Relaxed point defects in CaBe2As2 (P-3m1)

Each is one defect in a periodic cell, named by the atoms that it adds and removes. Nearby atoms may have rearranged, and its site needn't be the most stable one. Unless it was free, the lattice is the bulk crystal's, which may come from another functional.

As in place of one Ca atom (As21Be20Ca9, charge -1), loosely relaxed in r2SCAN:
50
Lattice="-5.8096 -3.3542 -6.7882 -9.6827 3.3542 0 3.8731 6.7084 -6.7882" pbc="T T T"
As -7.711 4.432 -11.682
As -11.605 4.443 -11.623
As -3.924 4.36 -11.522
Be -3.853 2.125 -10.975
Be -9.666 5.482 -10.978
Be -5.852 5.65 -11.024
Be -5.816 1.114 -9.422
Be -5.807 7.836 -9.369
Be -9.707 1.092 -9.349
Be -11.626 4.398 -9.335
Be -7.758 4.444 -9.346
Be -0.055 4.466 -9.288
Be -3.846 4.43 -9.217
As 1.93 5.575 -8.785
As -11.644 2.172 -8.678
As -7.741 2.2 -8.721
As -3.876 2.181 -8.658
As -9.677 5.563 -8.67
As -5.802 5.569 -8.722
As -1.958 5.609 -8.644
Ca -7.633 -0.097 -6.811
Ca -3.982 -0.129 -6.809
Ca -11.665 -0.04 -6.819
Ca -9.677 3.309 -6.819
Ca -5.806 3.329 -6.8
Ca -1.945 3.351 -6.807
Ca 0.086 6.677 -6.83
Ca -7.681 6.779 -6.814
Ca -3.921 6.77 -6.783
As -5.86 -2.418 -6.311
As -1.954 1.095 -4.983
As -7.721 4.461 -4.966
As 0.025 4.468 -4.968
As -9.664 1.11 -4.939
As -5.795 1.13 -4.863
As -3.865 4.47 -4.893
As -13.539 1.002 -4.806
Be 0.028 2.229 -4.426
Be -11.542 2.286 -4.277
Be -1.895 5.555 -4.259
Be -5.802 -1.057 -4.189
Be -7.712 2.245 -4.213
Be -3.836 2.233 -4.245
Be -5.804 5.587 -4.216
Be -1.947 1.094 -2.637
Be -7.785 4.437 -2.618
Be -5.87 1.152 -2.549
As -0.018 2.231 -2.171
As -3.867 2.217 -1.918
As -7.795 2.252 -1.921

As in place of one Ca atom (As21Be20Ca9, charge -3), loosely relaxed in r2SCAN:
50
Lattice="-5.8096 -3.3542 -6.7882 -9.6827 3.3542 0 3.8731 6.7084 -6.7882" pbc="T T T"
As -7.743 4.448 -11.622
As -11.617 4.476 -11.613
As -3.928 4.481 -11.552
Be -3.836 2.259 -11.044
Be -9.674 5.508 -10.912
Be -5.794 5.589 -10.948
Be -9.746 1.077 -9.353
Be -5.824 1.144 -9.417
Be -5.84 7.835 -9.359
Be -11.67 4.42 -9.332
Be -7.798 4.472 -9.295
Be -3.904 4.53 -9.282
Be -0.119 4.479 -9.154
As -11.665 2.175 -8.691
As -7.778 2.198 -8.728
As -3.91 2.243 -8.706
As 1.928 5.603 -8.722
As -9.733 5.545 -8.604
As -5.866 5.6 -8.642
As -1.992 5.612 -8.542
Ca -7.635 -0.181 -6.881
Ca -3.86 0.007 -6.843
Ca -9.667 3.299 -6.794
Ca -5.826 3.326 -6.819
Ca -1.971 3.366 -6.782
Ca 0.047 6.73 -6.793
Ca -7.718 6.764 -6.784
Ca -3.93 6.789 -6.765
As -5.152 -2.499 -6.662
Ca -11.795 -0.018 -6.738
As -9.645 1.063 -4.95
As -1.925 1.104 -4.964
As -7.708 4.45 -5.032
Be -5.778 -1.237 -4.945
As -5.776 1.043 -4.935
As -3.89 4.451 -4.883
As 0.013 4.496 -4.949
As -13.429 1.048 -4.586
Be 0.066 2.203 -4.442
Be -7.699 2.216 -4.318
Be -3.857 2.189 -4.264
Be -11.503 2.254 -4.255
Be -1.926 5.554 -4.265
Be -5.871 5.579 -4.229
Be -5.85 1.04 -2.611
Be -1.996 1.103 -2.616
As -0.074 2.261 -2.237
As -7.744 2.162 -2.057
As -3.932 2.213 -1.931
Be -7.895 4.399 -1.819

As in place of one Ca atom (As21Be20Ca9, charge -2, atomic moments summing to 0.5 μB), relaxed in r2SCAN:
50
Lattice="-5.8096 -3.3542 -6.7882 -9.6827 3.3542 0 3.8731 6.7084 -6.7882" pbc="T T T"
As -7.743 4.448 -11.629
As -11.615 4.493 -11.633
As -3.939 4.47 -11.54
Be -3.832 2.253 -11.027
Be -9.672 5.527 -10.958
Be -5.806 5.587 -10.942
Be -5.821 1.189 -9.352
Be -11.672 4.434 -9.351
Be -5.838 7.818 -9.373
Be -9.738 1.073 -9.35
Be -7.795 4.479 -9.305
Be -3.914 4.526 -9.272
Be -0.129 4.495 -9.179
As -11.661 2.181 -8.693
As -7.785 2.208 -8.707
As -3.898 2.246 -8.682
As 1.927 5.599 -8.735
As -9.73 5.572 -8.642
As -5.869 5.597 -8.638
As -1.987 5.609 -8.558
As -5.241 -2.521 -6.767
Ca -7.694 -0.152 -6.838
Ca -11.784 -0.036 -6.773
Ca -3.836 0.01 -6.835
Ca -9.671 3.314 -6.797
Ca -5.818 3.335 -6.809
Ca -1.965 3.377 -6.78
Ca 0.049 6.715 -6.775
Ca -7.712 6.763 -6.775
Ca -3.93 6.764 -6.767
As -9.656 1.067 -4.953
As -7.697 4.441 -5.002
Be -5.802 -1.246 -4.863
As -5.774 1.03 -4.95
As -1.907 1.113 -4.929
As -3.886 4.448 -4.874
As 0.019 4.459 -4.881
As -13.437 1.091 -4.665
Be 0.1 2.171 -4.412
Be -7.695 2.193 -4.326
Be -11.488 2.266 -4.263
Be -3.858 2.189 -4.248
Be -1.933 5.55 -4.24
Be -5.842 5.589 -4.234
Be -5.84 1.029 -2.625
Be -2.014 1.099 -2.594
As -7.738 2.137 -2.064
As -0.085 2.284 -2.14
Be -7.856 4.372 -2
As -3.933 2.206 -1.923

As in place of one Be atom (As21Be19Ca10, charge +3), loosely relaxed in r2SCAN:
50
Lattice="-5.8096 -3.3542 -6.7882 -9.6827 3.3542 0 3.8731 6.7084 -6.7882" pbc="T T T"
As -3.984 4.399 -11.655
As -11.608 4.453 -11.665
As -7.739 4.478 -11.71
Be -3.804 2.152 -10.963
Be -9.695 5.483 -10.967
Be -5.868 5.656 -10.967
Be -9.695 1.14 -9.375
Be -7.773 4.45 -9.363
Be -5.814 7.815 -9.354
Be -5.85 1.101 -9.341
Be -4.025 4.397 -9.279
Be 0.113 4.375 -9.265
Be -11.637 4.456 -9.348
As -1.97 5.571 -8.807
As -5.821 -1.124 -8.656
As -11.611 2.235 -8.707
As -7.756 2.234 -8.72
As -3.891 2.211 -8.685
As -9.685 5.557 -8.686
As -5.852 5.602 -8.697
As 1.949 5.575 -8.677
Ca -11.578 0.006 -6.878
Ca -5.835 3.403 -6.873
Ca -0.024 6.703 -6.887
Ca -3.8 0.008 -6.844
Ca -7.773 0.051 -6.844
Ca -9.661 3.333 -6.792
Ca -1.932 3.312 -6.785
Ca -7.752 6.695 -6.757
Ca -3.921 6.717 -6.781
Ca -5.808 10.015 -6.819
As -13.441 1.077 -4.867
As -9.696 1.119 -4.888
As -1.884 1.136 -4.874
As -5.78 1.271 -4.861
As -7.715 4.464 -4.869
As -3.858 4.455 -4.92
As 0.023 4.524 -4.899
As -5.788 -1.094 -4.382
Be 0.06 2.246 -4.204
Be -11.514 2.336 -4.159
Be -7.829 2.273 -4.166
Be -3.71 2.282 -4.195
Be -5.776 5.566 -4.222
Be -1.901 5.587 -4.232
Be -7.756 4.488 -2.55
Be -1.934 1.108 -2.549
Be -5.835 1.253 -2.487
As -7.77 2.246 -1.888
As -3.855 2.246 -1.92

As in place of one Be atom (As21Be19Ca10, charge +1), loosely relaxed in r2SCAN:
50
Lattice="-5.8096 -3.3542 -6.7882 -9.6827 3.3542 0 3.8731 6.7084 -6.7882" pbc="T T T"
As -4.061 4.343 -11.7
As -11.619 4.47 -11.662
As -7.718 4.483 -11.679
Be -3.88 2.148 -10.987
Be -9.673 5.517 -10.979
Be -5.851 5.62 -10.997
Be -9.681 1.141 -9.367
Be -7.755 4.46 -9.358
Be -5.804 7.827 -9.359
Be -5.84 1.092 -9.346
Be -3.986 4.403 -9.327
Be 0.073 4.393 -9.3
Be -11.634 4.466 -9.345
As -11.615 2.236 -8.698
As -7.74 2.236 -8.698
As -3.895 2.21 -8.684
As -9.681 5.56 -8.68
As -5.83 5.61 -8.698
As -1.961 5.562 -8.651
As 1.949 5.574 -8.69
Ca -11.54 -0.003 -6.847
Ca -7.749 0.028 -6.808
Ca -3.832 -0.009 -6.82
Ca -9.667 3.341 -6.78
Ca -1.943 3.326 -6.778
Ca -5.815 3.448 -6.84
Ca -0.049 6.645 -6.845
Ca -7.76 6.712 -6.771
Ca -3.887 6.715 -6.776
Ca -5.816 10.031 -6.805
As -13.374 0.996 -4.911
As -9.65 1.124 -4.884
As -1.919 1.103 -4.875
As -5.775 1.369 -4.905
As -7.746 4.502 -4.874
As -3.845 4.513 -4.894
As -0.016 4.453 -4.879
As -5.786 -1.097 -4.336
Be -11.542 2.245 -4.204
Be 0.006 2.243 -4.227
Be -7.773 2.311 -4.2
Be -3.773 2.314 -4.224
Be -5.789 5.591 -4.223
Be -1.898 5.617 -4.227
Be -1.938 1.1 -2.562
Be -7.756 4.488 -2.556
Be -5.814 1.224 -2.53
As -3.845 2.243 -1.919
As -0.008 2.22 -1.885
As -7.748 2.252 -1.898

As in place of one Be atom (As21Be19Ca10, charge +2, atomic moments summing to 0.6 μB), loosely relaxed in r2SCAN:
50
Lattice="-5.8096 -3.3542 -6.7882 -9.6827 3.3542 0 3.8731 6.7084 -6.7882" pbc="T T T"
As -4.026 4.378 -11.676
As -11.614 4.462 -11.665
As -7.732 4.482 -11.694
Be -3.843 2.152 -10.976
Be -9.686 5.502 -10.972
Be -5.862 5.641 -10.981
Be -9.688 1.14 -9.372
Be -7.764 4.456 -9.361
Be -5.808 7.821 -9.357
Be -5.844 1.097 -9.343
Be -4.007 4.401 -9.304
Be 0.097 4.384 -9.285
Be -11.633 4.461 -9.348
As -11.613 2.236 -8.703
As -7.75 2.235 -8.712
As -3.89 2.21 -8.685
As -9.682 5.559 -8.682
As -5.841 5.609 -8.698
As -1.963 5.566 -8.736
As 1.952 5.575 -8.682
Ca -11.565 0.002 -6.862
Ca -5.833 3.427 -6.855
Ca -0.044 6.665 -6.867
Ca -7.759 0.043 -6.824
Ca -3.815 -0.007 -6.831
Ca -9.663 3.339 -6.785
Ca -1.928 3.322 -6.782
Ca -7.754 6.699 -6.763
Ca -3.903 6.721 -6.779
Ca -5.806 10.025 -6.809
As -13.4 1.033 -4.886
As -9.672 1.123 -4.885
As -1.906 1.118 -4.874
As -5.782 1.32 -4.881
As -7.734 4.482 -4.87
As -3.851 4.485 -4.906
As 0.005 4.482 -4.887
As -5.781 -1.097 -4.365
Be 0.03 2.245 -4.218
Be -11.529 2.29 -4.181
Be -7.804 2.292 -4.18
Be -3.745 2.295 -4.21
Be -5.784 5.579 -4.224
Be -1.9 5.602 -4.231
Be -1.934 1.103 -2.555
Be -7.755 4.486 -2.553
Be -5.825 1.238 -2.508
As -7.76 2.248 -1.891
As -3.847 2.243 -1.92
As -0.008 2.225 -1.878

Ca in place of one As atom (As19Be20Ca11, charge +1), loosely relaxed in r2SCAN:
50
Lattice="-5.8096 -3.3542 -6.7882 -9.6827 3.3542 0 3.8731 6.7084 -6.7882" pbc="T T T"
As -11.582 4.501 -11.661
As -7.751 4.523 -11.659
As -3.855 4.566 -11.617
Be -3.848 2.24 -11.042
Be -9.657 5.606 -11.02
Be -5.85 5.687 -11.03
Be -4.664 4.111 -9.601
Be -8.968 7.489 -9.482
Be -11.65 4.439 -9.359
Be -5.732 7.87 -9.369
Be -5.884 1.05 -9.293
Be -9.717 1.11 -9.3
Ca -1.972 4.286 -9.347
Be -7.791 4.43 -9.346
As -7.763 2.231 -8.666
As -3.931 2.223 -8.679
As -5.906 5.64 -8.701
As -5.821 -1.156 -8.637
As -11.638 2.255 -8.646
As -9.683 5.56 -8.628
As 2.057 5.591 -8.628
Ca -3.775 6.68 -6.873
Ca -15.414 0.001 -6.759
Ca -11.621 0.002 -6.779
Ca -7.765 0.027 -6.817
Ca -3.876 0.043 -6.787
Ca -5.816 3.502 -6.803
Ca -0.06 6.676 -6.836
Ca -9.671 3.361 -6.738
Ca -7.78 6.752 -6.706
Ca -1.931 3.281 -6.464
As -5.796 1.342 -5.058
As -9.663 1.166 -4.884
As -3.896 -2.109 -4.752
As -1.927 1.113 -4.807
As -7.741 4.534 -4.845
As -3.872 4.543 -4.818
As 0.019 4.516 -4.793
Be -5.805 -0.675 -4.38
Be -11.537 2.285 -4.177
Be -7.707 2.313 -4.228
Be -3.874 2.305 -4.188
Be 0.034 2.256 -4.158
Be -5.791 5.621 -4.18
Be -1.926 5.642 -4.195
Be -5.816 0.921 -2.735
Be -1.965 1.127 -2.507
Be -7.756 4.458 -2.538
As -7.685 2.188 -1.935
As -3.919 2.191 -1.906

Ca in place of one As atom (As19Be20Ca11, charge +3), relaxed in r2SCAN:
50
Lattice="-5.8096 -3.3542 -6.7882 -9.6827 3.3542 0 3.8731 6.7084 -6.7882" pbc="T T T"
As -11.645 4.432 -11.617
As -7.726 4.405 -11.641
As -3.832 4.458 -11.571
Be -9.676 5.51 -10.978
Be -5.814 5.571 -10.977
Be -3.859 2.162 -10.949
Be 0.135 4.256 -9.399
Be -5.842 7.786 -9.393
Be -5.834 1.035 -9.314
Be -9.63 1.134 -9.278
Be -3.968 4.276 -9.314
Be -11.61 4.404 -9.327
Be -7.701 4.405 -9.321
Ca -2.015 6.778 -9.149
As -11.613 2.143 -8.66
As -3.858 2.146 -8.661
As -7.712 2.21 -8.662
As -9.659 5.515 -8.669
As 1.857 5.534 -8.688
As -5.734 5.587 -8.668
Ca -3.831 -0.05 -6.825
Ca -7.787 -0.016 -6.811
Ca -9.653 3.306 -6.775
Ca -5.774 3.326 -6.807
Ca -1.911 3.347 -6.791
Ca -7.748 6.636 -6.756
Ca -5.835 9.973 -6.807
Ca -11.63 -0.088 -6.732
Ca 0.131 6.653 -6.573
Ca -3.997 6.647 -6.543
As -5.799 1.075 -4.961
As -13.55 1.068 -4.856
As -9.71 1.064 -4.886
As -1.899 1.074 -4.906
As -7.696 4.371 -4.814
As -3.871 4.378 -4.812
As 0.029 4.395 -4.829
Be -5.771 -1.239 -4.728
Be -7.813 2.122 -4.26
Be -3.779 2.135 -4.253
Be -11.601 2.22 -4.223
Be 0.02 2.171 -4.151
Be -5.791 5.549 -4.184
Be -1.884 5.518 -4.165
Be -5.838 2.884 -3.192
Be -1.963 1.057 -2.62
Be -7.833 4.474 -2.496
As -7.765 2.201 -1.892
As -3.924 2.209 -1.908
As -0.056 2.175 -1.853

Ca in place of one As atom (As19Be20Ca11, charge +5), loosely relaxed in r2SCAN:
50
Lattice="-5.8096 -3.3542 -6.7882 -9.6827 3.3542 0 3.8731 6.7084 -6.7882" pbc="T T T"
As -7.714 4.449 -11.633
As -11.656 4.453 -11.599
As -3.771 4.524 -11.547
Be -9.703 5.525 -10.981
Be -5.814 5.645 -10.998
Be -3.836 2.153 -10.948
Be -4.365 4.091 -9.47
Be -9.217 7.49 -9.472
Be -5.807 7.812 -9.41
Be -5.858 1.038 -9.295
Be -9.664 1.119 -9.314
Be -11.598 4.415 -9.339
Be -7.732 4.365 -9.336
Ca -2.445 6.542 -9.341
As -11.598 2.173 -8.667
As -7.729 2.197 -8.669
As -9.647 5.514 -8.653
As -5.85 -1.166 -8.604
As -3.833 2.179 -8.635
As 1.915 5.546 -8.64
As -5.679 5.62 -8.633
Ca -7.83 0.023 -6.854
Ca -3.771 -0.02 -6.842
Ca -9.641 3.299 -6.769
Ca -5.784 3.359 -6.783
Ca -5.805 9.966 -6.807
Ca -11.612 -0.06 -6.741
Ca -7.758 6.645 -6.723
Ca -1.891 3.249 -6.644
Ca 0.155 6.707 -6.552
Ca -3.997 6.717 -6.431
As -5.787 1.112 -4.958
Be -5.721 -1.143 -4.936
As -9.715 1.103 -4.885
As -1.875 1.069 -4.869
As -13.553 1.112 -4.81
As -7.697 4.396 -4.804
As -3.831 4.409 -4.835
As 0.038 4.426 -4.822
Be -7.831 2.177 -4.293
Be -3.743 2.161 -4.24
Be -11.584 2.257 -4.212
Be -5.781 5.542 -4.173
Be -1.878 5.542 -4.173
Be 0.047 2.188 -4.139
Be -5.844 2.6 -3.083
Be -1.952 1.063 -2.597
Be -7.8 4.508 -2.502
As -3.971 2.096 -1.895
As -7.75 2.192 -1.874

Ca in place of one As atom (As19Be20Ca11, charge -1, atomic moments summing to 0.9 μB), relaxed in r2SCAN:
50
Lattice="-5.8096 -3.3542 -6.7882 -9.6827 3.3542 0 3.8731 6.7084 -6.7882" pbc="T T T"
As -11.614 4.463 -11.608
As -7.734 4.468 -11.613
As -3.791 4.519 -11.413
Be -3.843 2.218 -10.936
Be -9.685 5.574 -10.938
Be -5.799 5.589 -10.942
Ca -1.794 6.263 -9.399
Be -9.713 1.05 -9.289
Be -5.852 1.015 -9.327
Be -11.653 4.443 -9.282
Be -7.78 4.382 -9.267
Be -5.805 7.771 -9.321
Be 0.257 4.259 -9.209
Be -4.04 4.357 -9.097
As -11.623 2.183 -8.667
As -7.75 2.168 -8.676
As -3.933 2.143 -8.644
As -9.676 5.482 -8.625
As -5.908 5.559 -8.631
As 1.995 5.56 -8.635
Ca -1.944 3.423 -6.861
Ca -7.707 -0.075 -6.839
Ca -3.924 -0.088 -6.845
Ca -15.458 0.037 -6.797
Ca -9.691 3.293 -6.762
Ca -5.808 3.35 -6.774
Ca -11.62 -0.048 -6.73
Ca -7.756 6.698 -6.725
Ca -3.952 6.634 -6.65
Ca 0.14 6.714 -6.562
Be -5.808 -1.114 -5.202
As -5.813 1.136 -4.961
As -9.68 1.09 -4.854
As -1.957 1.097 -4.939
As -7.753 4.453 -4.886
As -3.846 4.436 -4.812
As 0.009 4.46 -4.849
As -3.918 -2.204 -4.69
Be -7.774 2.248 -4.26
Be -3.838 2.212 -4.286
Be -0.006 2.209 -4.291
Be -11.597 2.24 -4.211
Be -5.803 5.534 -4.187
Be -1.909 5.577 -4.199
Be -5.807 2.356 -3.001
Be -1.938 1.048 -2.632
Be -7.736 4.387 -2.558
As -0.021 2.151 -2.032
As -7.729 2.119 -1.866
As -3.888 2.123 -1.862

Ca in place of one As atom (As19Be20Ca11, charge +2, atomic moments summing to 0.4 μB), loosely relaxed in r2SCAN:
50
Lattice="-5.8096 -3.3542 -6.7882 -9.6827 3.3542 0 3.8731 6.7084 -6.7882" pbc="T T T"
As -11.586 4.499 -11.666
As -7.751 4.532 -11.656
As -3.852 4.563 -11.628
Be -3.832 2.233 -11.049
Be -7.745 2.297 -10.973
Be -9.673 5.583 -11.046
Be -5.847 5.709 -11.032
Be -4.714 4.095 -9.633
Be -8.872 7.442 -9.573
Ca -1.95 4.245 -9.36
Be -11.649 4.425 -9.375
Be -5.739 7.864 -9.373
Be -9.715 1.119 -9.297
Be -5.887 1.059 -9.295
Be -7.778 4.427 -9.34
As -7.761 2.243 -8.663
As -3.913 2.241 -8.661
As -5.89 5.637 -8.686
As -5.82 -1.142 -8.64
As -11.636 2.263 -8.644
As -9.683 5.583 -8.629
As 2.02 5.588 -8.631
Ca -3.777 6.679 -6.862
Ca -15.427 -0.002 -6.779
Ca -11.613 0.014 -6.797
Ca -7.767 0.029 -6.816
Ca -3.875 0.047 -6.777
Ca -5.822 3.484 -6.771
Ca -0.073 6.692 -6.842
Ca -9.677 3.366 -6.732
Ca -7.763 6.743 -6.695
Ca -1.943 3.272 -6.423
As -5.806 1.319 -5.01
As -9.668 1.171 -4.884
As -3.885 -2.128 -4.792
As -1.929 1.117 -4.802
As -7.743 4.532 -4.838
As -3.88 4.545 -4.813
As 0.024 4.538 -4.8
Be -5.807 -0.714 -4.394
Be -11.532 2.309 -4.189
Be -7.722 2.312 -4.215
Be -3.875 2.302 -4.177
Be 0.037 2.26 -4.152
Be -5.801 5.621 -4.17
Be -5.812 0.961 -2.7
Be -1.966 1.135 -2.512
Be -7.758 4.464 -2.534
As -7.7 2.191 -1.924
As -3.914 2.199 -1.9

Ca in place of one As atom (As19Be20Ca11, charge +4, atomic moments summing to 0.3 μB), loosely relaxed in r2SCAN:
50
Lattice="-5.8096 -3.3542 -6.7882 -9.6827 3.3542 0 3.8731 6.7084 -6.7882" pbc="T T T"
As -11.638 4.427 -11.622
As -7.729 4.431 -11.611
As -3.801 4.496 -11.548
Be -3.834 2.16 -10.96
Be -9.695 5.51 -10.975
Be -5.823 5.606 -10.982
Be -4.213 4.191 -9.391
Be 0.351 4.158 -9.429
Be -11.616 4.402 -9.353
Be -5.822 7.789 -9.399
Be -5.846 1.029 -9.293
Be -9.639 1.117 -9.287
Be -7.724 4.39 -9.31
Ca -2.015 6.671 -9.266
As -11.61 2.135 -8.66
As -7.724 2.201 -8.659
As -3.853 2.165 -8.659
As -9.67 5.5 -8.65
As 1.88 5.542 -8.66
As -5.748 5.597 -8.648
Ca -7.83 0.006 -6.84
Ca -3.785 -0.019 -6.837
Ca -9.65 3.302 -6.76
Ca -5.788 3.346 -6.803
Ca -5.812 9.933 -6.81
Ca -11.643 -0.08 -6.721
Ca -1.9 3.332 -6.734
Ca -7.76 6.632 -6.727
Ca -3.961 6.661 -6.531
Ca 0.116 6.675 -6.549
As -5.801 1.106 -5.008
Be -5.777 -1.155 -4.931
As -9.72 1.081 -4.879
As -1.886 1.089 -4.887
As -13.581 1.114 -4.802
As -7.692 4.368 -4.79
As -3.862 4.386 -4.812
As 0.038 4.407 -4.807
Be -7.811 2.12 -4.269
Be -3.782 2.142 -4.255
Be -11.594 2.251 -4.221
Be -5.779 5.546 -4.184
Be -1.886 5.529 -4.156
Be 0.034 2.18 -4.127
Be -5.86 2.899 -3.144
Be -1.963 1.067 -2.61
Be -7.829 4.46 -2.48
As -7.737 2.151 -1.888
As -3.955 2.167 -1.908
As -0.046 2.166 -1.812

Be in place of one As atom (As19Be21Ca10, charge +1), loosely relaxed in r2SCAN:
50
Lattice="-5.8096 -3.3542 -6.7882 -9.6827 3.3542 0 3.8731 6.7084 -6.7882" pbc="T T T"
As -3.961 4.366 -11.756
As -7.723 4.448 -11.644
Be -3.89 2.16 -11.055
Be -1.978 5.196 -11.098
Be -9.67 5.529 -11.035
Be -5.806 5.579 -11.015
Be -3.812 4.396 -9.52
Be -0.02 4.384 -9.519
Be -5.839 1.129 -9.382
Be -11.612 4.452 -9.364
Be -7.668 4.486 -9.357
Be -5.801 7.84 -9.358
Be -9.651 1.207 -9.316
Be -1.97 6.077 -9.222
As -5.834 -1.078 -8.695
As -3.852 2.238 -8.715
As -11.61 2.261 -8.68
As -7.699 2.29 -8.667
As -9.67 5.617 -8.714
As -5.678 5.619 -8.708
As 1.829 5.586 -8.747
Ca -0.099 6.704 -6.872
Ca -11.581 0.029 -6.764
Ca -3.873 -0.015 -6.768
Ca -9.658 3.355 -6.775
Ca -5.767 3.376 -6.76
Ca -1.945 3.365 -6.819
Ca -7.725 6.69 -6.8
Ca 3.787 6.697 -6.835
Ca -3.817 6.754 -6.792
Ca -7.714 0.05 -6.725
As -13.557 1.024 -4.966
As -9.679 1.11 -4.862
As -1.937 1.112 -4.888
As -7.711 4.421 -4.866
As -3.853 4.444 -4.868
As -0.009 4.435 -4.914
As -5.811 7.798 -4.896
As -5.803 0.829 -4.475
Be -11.621 2.225 -4.251
Be 0.02 2.207 -4.233
Be -5.786 5.572 -4.222
Be -1.901 5.56 -4.205
Be -7.738 2.179 -4.128
Be -3.837 2.181 -4.139
Be -1.971 1.151 -2.567
Be -7.774 4.541 -2.543
Be -5.808 1.434 -2.246
As -7.819 2.351 -1.846
As -3.809 2.376 -1.842

Be in place of one As atom (As19Be21Ca10, charge +3), loosely relaxed in r2SCAN:
50
Lattice="-5.8096 -3.3542 -6.7882 -9.6827 3.3542 0 3.8731 6.7084 -6.7882" pbc="T T T"
As -11.609 4.468 -11.66
As -7.732 4.489 -11.668
As -3.844 4.504 -11.567
Be -3.838 2.204 -11.005
Be -9.687 5.563 -10.997
Be -5.827 5.648 -10.995
Be -5.862 1.072 -9.354
Be -4.162 4.309 -9.355
Be 0.266 4.315 -9.365
Be -11.607 4.444 -9.363
Be -7.72 4.419 -9.365
Be -5.804 7.801 -9.38
Be -9.683 1.153 -9.335
Be -1.993 5.441 -9.179
As -11.607 2.233 -8.68
As -7.734 2.238 -8.685
As -3.854 2.23 -8.68
As -9.674 5.586 -8.679
As -5.814 5.613 -8.672
As 1.934 5.59 -8.671
Ca -11.61 0.021 -6.79
Ca -3.807 0.008 -6.82
Ca -7.786 0.055 -6.812
Ca -9.665 3.342 -6.767
Ca -5.819 3.387 -6.763
Ca 0.009 6.689 -6.766
Ca -5.795 10.018 -6.796
Ca -1.919 3.341 -6.728
Ca -7.753 6.702 -6.733
Ca -3.894 6.695 -6.734
As -9.701 1.135 -4.876
As -1.913 1.134 -4.875
As -7.733 4.469 -4.851
As -3.854 4.479 -4.868
As 0.013 4.499 -4.867
As -5.803 1.103 -4.806
As -13.582 1.157 -4.79
Be -5.796 -1.089 -4.662
Be 0.031 2.247 -4.201
Be -11.585 2.293 -4.209
Be -7.791 2.254 -4.211
Be -3.796 2.25 -4.224
Be -5.795 5.586 -4.21
Be -1.911 5.604 -4.206
Be -1.94 1.109 -2.582
Be -5.822 1.426 -2.62
Be -7.745 4.497 -2.557
As -7.773 2.201 -1.888
As -3.874 2.227 -1.9
As -0.012 2.22 -1.873

Be in place of one As atom (As19Be21Ca10, charge -1), loosely relaxed in r2SCAN:
50
Lattice="-5.8096 -3.3542 -6.7882 -9.6827 3.3542 0 3.8731 6.7084 -6.7882" pbc="T T T"
Ca -1.979 3.371 -13.549
As -11.561 4.507 -11.681
As -7.636 4.482 -11.702
As -3.582 4.648 -11.247
Be -3.77 2.322 -10.952
Be -9.584 5.62 -11.038
Be -5.69 5.628 -10.946
Be -9.723 1.086 -9.365
Be -5.898 1.053 -9.36
Be -11.672 4.439 -9.356
Be -7.834 4.411 -9.367
Be -0.213 4.447 -9.415
Be -5.866 7.815 -9.345
Be -4.07 4.364 -9.046
Be -2.186 5.451 -9.003
As -3.978 2.13 -8.672
As -11.659 2.203 -8.716
As -7.783 2.185 -8.687
As -9.724 5.543 -8.733
As -5.955 5.57 -8.658
As 1.877 5.553 -8.73
Ca -0.309 6.516 -7.149
Ca -1.972 3.374 -6.889
Ca -3.874 6.687 -6.885
Ca -11.576 -0.024 -6.834
Ca -3.864 -0.046 -6.795
Ca -9.684 3.342 -6.812
Ca -5.834 3.395 -6.772
Ca -7.793 6.746 -6.784
Ca -7.75 -0.045 -6.732
As -13.423 1.136 -4.961
As -9.605 1.143 -4.88
As -5.715 1.209 -4.923
As -1.896 1.158 -4.912
As -7.727 4.518 -4.885
As -3.826 4.534 -4.89
As 0.043 4.561 -4.906
Be -11.525 2.258 -4.263
Be -3.811 2.315 -4.261
Be 0.03 2.297 -4.253
Be -7.667 2.273 -4.219
Be -5.762 5.628 -4.248
Be -1.883 5.632 -4.233
Be -5.407 -0.912 -4.146
Be -5.932 0.952 -2.583
Be -1.997 1.074 -2.583
Be -7.823 4.454 -2.562
As -3.9 2.207 -1.937
As -0.072 2.203 -1.917
As -7.809 2.256 -1.919

Be in place of one As atom (As19Be21Ca10, charge -3), loosely relaxed in r2SCAN:
50
Lattice="-5.8096 -3.3542 -6.7882 -9.6827 3.3542 0 3.8731 6.7084 -6.7882" pbc="T T T"
As -11.608 4.48 -11.696
As -7.745 4.467 -11.664
As -3.883 4.468 -11.69
Be -3.874 2.263 -11.026
Be -9.644 5.616 -11.032
Be -5.78 5.558 -11.035
Be -1.914 5.604 -10.683
Be -9.694 1.096 -9.356
Be -11.653 4.455 -9.353
Be -7.795 4.482 -9.356
Be -5.834 7.844 -9.352
Be -5.813 1.094 -9.35
Be -3.707 4.564 -9.278
Be -0.243 4.566 -9.263
As -11.644 2.21 -8.707
As -7.748 2.228 -8.698
As -3.897 2.201 -8.713
As -9.712 5.558 -8.714
As -5.856 5.601 -8.723
As 1.951 5.604 -8.728
Be -1.954 5.584 -8.614
Ca -1.953 3.472 -6.922
Ca -3.786 6.649 -6.923
Ca -0.097 6.642 -6.908
Ca -5.82 -3.332 -6.781
Ca -11.626 -0.048 -6.815
Ca -7.729 -0.029 -6.774
Ca -3.894 -0.016 -6.773
Ca -9.697 3.348 -6.818
Ca -5.776 3.376 -6.824
Ca -7.782 6.746 -6.847
As -13.534 1.115 -4.905
As -9.667 1.118 -4.915
As -1.934 1.136 -4.912
As -5.799 1.15 -4.915
As -7.744 4.497 -4.921
As -3.874 4.492 -4.874
As -0.002 4.469 -4.878
Be -11.61 2.22 -4.252
Be -7.698 2.245 -4.261
Be 0.005 2.252 -4.257
Be -5.788 5.613 -4.253
Be -1.923 5.598 -4.261
Be -3.888 2.259 -4.244
Be -1.951 1.113 -2.573
Be -7.781 4.448 -2.579
Be -5.83 0.874 -2.476
As -7.763 2.249 -1.949
As -3.858 2.244 -1.929
As -0.005 2.224 -1.929
